Relaxed point defects in Hf3ZrN2 (C2/m)

Each is one defect in a periodic cell, named by the atoms that it adds and removes. Nearby atoms may have rearranged, and its site needn't be the most stable one. Unless it was free, the lattice is the bulk crystal's, which may come from another functional.

One N vacancy (Hf30N19Zr10), relaxed in r2SCAN:
59
Lattice="-5.9029 8.107 -0.0008 -5.9029 -8.107 -0.0008 -5.3619 0 9.8599" pbc="T T T"
Hf -7.519 -4.879 0.196
Hf -7.509 -1.671 0.226
Hf -1.602 0 0.194
Hf -7.509 1.671 0.226
Hf -7.519 4.879 0.196
N -3.6 -3.229 1.229
N -9.518 -1.64 1.238
N -3.602 0 1.216
N -9.518 1.64 1.238
N -3.6 3.229 1.229
Zr -5.654 -3.236 2.244
Zr -5.646 0 2.246
Zr -5.654 3.236 2.244
Zr -11.553 -1.622 2.255
Zr -11.553 1.622 2.255
Hf -8.87 0 2.638
Hf -8.862 -3.25 2.663
Hf -2.948 -1.615 2.675
Hf -2.948 1.615 2.675
Hf -8.862 3.25 2.663
N -10.855 -3.26 3.73
N -4.953 -1.62 3.731
N -10.853 0 3.731
N -4.953 1.62 3.731
N -10.855 3.26 3.73
Hf -6.977 -4.858 4.735
Hf -6.984 -1.614 4.725
Hf -6.984 1.614 4.725
Hf -6.977 4.858 4.735
Hf -12.87 0 4.761
Hf -10.186 -4.871 5.124
Hf -10.191 -1.621 5.116
Hf -4.285 0 5.128
Hf -10.191 1.621 5.116
Hf -10.186 4.871 5.124
N -6.321 -3.228 6.119
N -12.205 -1.638 6.114
N -6.315 0 6.132
N -12.205 1.638 6.114
N -6.321 3.228 6.119
Hf -8.305 -3.23 7.194
Hf -14.225 -1.67 7.164
Hf -8.329 0 7.192
Hf -14.225 1.67 7.164
Hf -8.305 3.23 7.194
Zr -11.534 -3.245 7.601
Zr -5.608 -1.613 7.606
Zr -11.487 0 7.591
Zr -5.608 1.613 7.606
Zr -11.534 3.245 7.601
N -13.559 -3.281 8.639
N -7.66 -1.603 8.637
N -7.66 1.603 8.637
N -13.559 3.281 8.639
Hf -9.629 -4.868 9.672
Hf -9.646 -1.615 9.67
Hf -15.581 0 9.68
Hf -9.646 1.615 9.67
Hf -9.629 4.868 9.672
